Relaxed point defects in LiZr2Cu3O6 (P63/mcm)

Each is one defect in a periodic cell, named by the atoms that it adds and removes. Nearby atoms may have rearranged, and its site needn't be the most stable one. Unless it was free, the lattice is the bulk crystal's, which may come from another functional.

Zr in place of one O atom (Cu18Li6O35Zr13, charge -5, atomic moments summing to 2.1 μB), loosely relaxed in r2SCAN:
72
Lattice="8.401 4.8503 0 0 9.7007 0 0 0 11.4849" pbc="T T T"
Zr 5.684 6.436 0.024
Zr 2.857 7.977 0.043
Zr 5.719 12.908 0.111
Zr 8.322 11.344 0.244
Li 5.728 9.477 0.338
Zr 2.901 11.359 0.313
O 4.88 11.114 0.559
O 1.839 3.38 0.836
O 4.801 4.918 0.992
O 7.386 6.737 1.023
O 4.693 7.93 1.033
O 7.58 9.55 1.026
O 7.679 13.262 1.176
O 1.695 7.039 1.473
Cu 8.338 6.122 2.637
Cu 2.175 10.255 2.632
Cu 4.004 8.791 2.738
Cu 6.417 12.391 2.747
Cu 2.094 3.033 2.81
Cu 4.385 4.111 2.772
Cu 2.112 5.464 2.798
Zr 0.626 8.202 2.886
Cu 7.768 10.394 2.858
Cu 4.261 11.382 2.921
O 1.667 6.977 4.352
O 4.692 4.925 4.619
O 7.431 6.585 4.601
O 4.564 8.007 4.579
O 7.62 13.121 4.603
O 7.529 9.608 4.704
O 1.809 3.051 4.789
O 1.826 9.745 4.868
O 4.616 11.159 5.002
Zr 5.592 3.242 5.409
Zr 5.594 6.481 5.544
Zr 8.4 11.302 5.573
Li 8.327 4.949 5.707
Zr 8.392 8.045 5.692
Zr 2.809 8.127 5.699
Li 5.675 9.665 5.661
Zr 2.791 11.301 5.871
Li 2.904 4.78 6.103
O 0.917 4.91 6.697
O 6.396 4.857 6.664
O 3.763 6.525 6.731
O 6.516 8.008 6.727
O 6.691 11.571 6.653
O 3.853 3.225 6.794
O 1.064 7.788 6.829
O 0.921 1.755 6.949
O 3.529 9.615 6.957
Cu 6.456 4.792 8.504
Cu 6.52 8.016 8.535
Cu 6.877 11.736 8.487
Cu 3.903 3.219 8.639
Cu 0.861 5.037 8.55
Cu 3.702 6.498 8.58
Cu 1.023 7.878 8.667
Cu 0.998 1.574 8.755
Cu 3.3 9.599 8.756
O 6.493 4.864 10.342
O 6.553 8.032 10.333
O 6.882 11.729 10.31
O 0.834 5.002 10.387
O 3.725 6.475 10.428
O 3.85 3.17 10.474
O 1.036 7.962 10.513
O 1.026 1.545 10.581
O 3.273 9.676 10.571
Li 8.363 14.491 11.123
Li 2.919 4.694 11.193
Zr 0.048 3.266 11.33

Zr in place of one Li atom (Cu18Li5O36Zr13, charge +2, atomic moments summing to 0.7 μB), loosely relaxed in r2SCAN:
72
Lattice="8.401 4.8503 0 0 9.7007 0 0 0 11.4849" pbc="T T T"
Li 2.799 4.856 0.006
Zr 8.379 8.141 0.236
Zr 5.558 12.904 0.224
Zr 2.873 8.067 0.282
O 1.867 3.07 1.024
O 4.803 4.949 1.003
O 7.418 6.417 1.012
O 1.733 6.515 1.026
O 4.759 7.953 1.015
O 1.856 9.762 1.044
O 7.544 9.821 1.036
O 4.54 11.313 1.044
O 7.553 12.873 1.053
Cu 4.821 4.922 2.836
Cu 1.833 3.096 2.855
Cu 7.386 6.45 2.861
Cu 1.781 6.589 2.862
Cu 4.64 8.021 2.855
Cu 1.984 9.684 2.889
Cu 7.536 9.782 2.871
Cu 4.574 11.275 2.878
Cu 7.529 12.871 2.895
O 1.847 3.12 4.675
O 4.782 4.885 4.656
O 1.782 6.545 4.686
O 7.384 6.539 4.671
O 4.646 7.992 4.681
O 1.975 9.735 4.705
O 7.56 9.743 4.688
O 4.595 11.362 4.697
O 7.462 12.833 4.702
Zr 5.599 3.235 5.627
Zr 8.399 8.084 5.626
Li 0 -0.001 5.745
Li 2.8 4.846 5.736
Zr 2.805 8.08 5.654
Li 5.603 9.705 5.744
Zr 5.599 6.467 5.839
Zr 2.805 1.619 5.857
Zr 0.003 6.466 5.862
O 0.941 1.714 6.783
O 3.809 3.19 6.786
O 0.842 4.807 6.8
O 6.434 4.813 6.776
O 3.754 6.556 6.796
O 1.015 8.017 6.809
O 6.621 8.007 6.798
O 3.621 9.667 6.824
O 6.555 11.432 6.809
Cu 0.878 1.675 8.592
Cu 3.838 3.284 8.605
Cu 0.863 4.767 8.618
Cu 6.386 4.905 8.597
Cu 3.8 6.515 8.626
Cu 6.608 7.946 8.626
Cu 1.013 8.098 8.618
Cu 3.585 9.634 8.642
Cu 6.57 11.455 8.629
O 0.863 1.674 10.436
O 3.866 3.236 10.44
O 6.547 4.774 10.443
O 0.859 4.726 10.455
O 3.622 6.6 10.466
O 6.674 8.045 10.466
O 0.987 8.121 10.465
O 3.6 9.608 10.475
O 6.539 11.479 10.461
Zr 5.529 6.478 11.171
Zr 2.853 1.654 11.264
Zr 0.02 6.404 11.255
Li 5.603 9.696 11.48
Zr 8.399 14.545 11.472

Zr in place of one Cu atom (Cu17Li6O36Zr13, charge +3), loosely relaxed in r2SCAN:
72
Lattice="8.401 4.8503 0 0 9.7007 0 0 0 11.4849" pbc="T T T"
Zr 0.015 6.469 0.034
Zr 2.836 1.651 0.096
Zr 5.64 6.471 0.118
Li 5.637 9.71 0.053
O 4.609 8.028 1.049
O 7.604 9.682 1.042
O 4.683 11.408 1.048
O 1.8 3.157 1.056
O 4.785 4.816 1.051
O 7.496 6.574 1.077
O 1.827 6.672 1.089
O 7.47 12.9 1.101
O 1.977 9.677 1.302
Cu 1.788 3.192 2.865
Cu 4.772 4.813 2.867
Cu 1.81 6.623 2.877
Cu 7.471 6.617 2.872
Cu 4.694 8.013 2.869
Zr 0.89 9.295 2.858
Cu 7.548 9.715 2.872
Cu 4.76 11.395 2.863
Cu 7.076 12.598 2.868
O 1.969 9.67 4.424
O 7.467 12.882 4.64
O 1.792 3.149 4.675
O 4.779 4.832 4.683
O 1.811 6.647 4.666
O 7.476 6.566 4.668
O 4.61 8.019 4.689
O 7.601 9.694 4.703
O 4.668 11.394 4.678
Zr 2.829 1.651 5.655
Zr 5.63 6.471 5.659
Li 5.629 9.71 5.69
Zr 5.616 3.244 5.778
Zr 0.022 3.25 5.839
Li 2.84 4.828 5.82
Zr 0.006 6.467 5.753
Zr 2.853 8.053 5.848
Li 8.371 4.873 6.276
O 1.028 1.657 6.775
O 3.767 3.135 6.76
O 0.918 4.885 6.788
O 6.446 4.873 6.79
O 3.802 6.52 6.781
O 6.581 7.974 6.788
O 0.978 8.052 6.784
O 3.58 9.743 6.763
O 6.61 11.417 6.789
Cu 1.066 1.679 8.608
Cu 3.758 3.145 8.602
Cu 0.973 4.875 8.62
Cu 6.395 4.857 8.612
Cu 3.778 6.506 8.616
Cu 1.039 8.035 8.613
Cu 6.594 7.973 8.616
Cu 3.553 9.73 8.608
Cu 6.591 11.432 8.616
O 1.039 1.655 10.443
O 3.769 3.131 10.445
O 0.927 4.901 10.45
O 6.46 4.891 10.433
O 3.819 6.511 10.449
O 0.979 8.042 10.441
O 6.581 7.965 10.443
O 6.636 11.41 10.442
O 3.588 9.749 10.454
Li 8.384 4.872 10.942
Zr 2.86 8.052 11.347
Zr 0.032 3.251 11.36
Zr 5.621 3.25 11.398
Li 2.852 4.82 11.396

Zr in place of one Cu atom (Cu17Li6O36Zr13, charge +2, atomic moments summing to 0.7 μB), loosely relaxed in r2SCAN:
72
Lattice="8.401 4.8503 0 0 9.7007 0 0 0 11.4849" pbc="T T T"
Li 2.815 4.848 0.005
Li 5.639 9.699 0.043
Zr 0.013 6.466 0.11
Zr 2.836 11.334 0.124
Zr 5.639 6.468 0.15
O 1.787 3.165 1.041
O 4.79 4.8 1.046
O 1.872 6.586 1.047
O 4.612 8.034 1.049
O 7.586 9.654 1.042
O 4.687 11.422 1.048
O 7.508 6.571 1.072
O 7.421 12.894 1.073
O 2.008 9.661 1.233
Cu 1.729 3.105 2.868
Cu 4.787 4.805 2.869
Cu 1.811 6.595 2.868
Cu 7.385 6.782 2.872
Cu 4.701 8.003 2.868
Zr 0.903 9.622 2.865
Cu 7.552 9.676 2.87
Cu 4.755 11.442 2.87
Cu 7.203 12.682 2.87
O 2.004 9.662 4.501
O 1.78 3.165 4.695
O 4.787 4.799 4.692
O 1.865 6.583 4.688
O 7.504 6.57 4.671
O 4.609 8.031 4.687
O 7.584 9.653 4.699
O 4.684 11.42 4.691
O 7.411 12.886 4.668
Zr 2.83 1.636 5.61
Zr 0.011 6.465 5.632
Zr 5.634 6.465 5.589
Li 2.811 4.848 5.735
Li 5.633 9.698 5.698
Zr 0.029 3.243 5.908
Zr 5.609 3.239 5.879
Zr 2.845 8.041 5.871
Li 8.378 4.849 6.249
O 1.035 1.637 6.782
O 3.743 3.124 6.778
O 0.885 4.908 6.787
O 6.462 4.901 6.794
O 3.84 6.521 6.779
O 0.967 8.019 6.778
O 6.562 7.96 6.786
O 3.591 9.747 6.767
O 6.645 11.394 6.789
Cu 1.069 1.659 8.612
Cu 3.74 3.131 8.61
Cu 0.917 4.894 8.613
Cu 6.413 4.891 8.613
Cu 3.825 6.527 8.61
Cu 1.021 7.999 8.611
Cu 6.57 7.963 8.611
Cu 3.566 9.725 8.607
Cu 6.62 11.408 8.614
O 1.037 1.638 10.442
O 3.749 3.124 10.444
O 0.888 4.909 10.439
O 6.467 4.902 10.432
O 3.847 6.522 10.442
O 0.97 8.016 10.443
O 6.567 7.96 10.436
O 3.596 9.749 10.448
O 6.648 11.393 10.438
Li 8.382 4.846 10.979
Zr 0.031 3.244 11.318
Zr 2.851 8.046 11.345
Zr 5.615 12.94 11.346
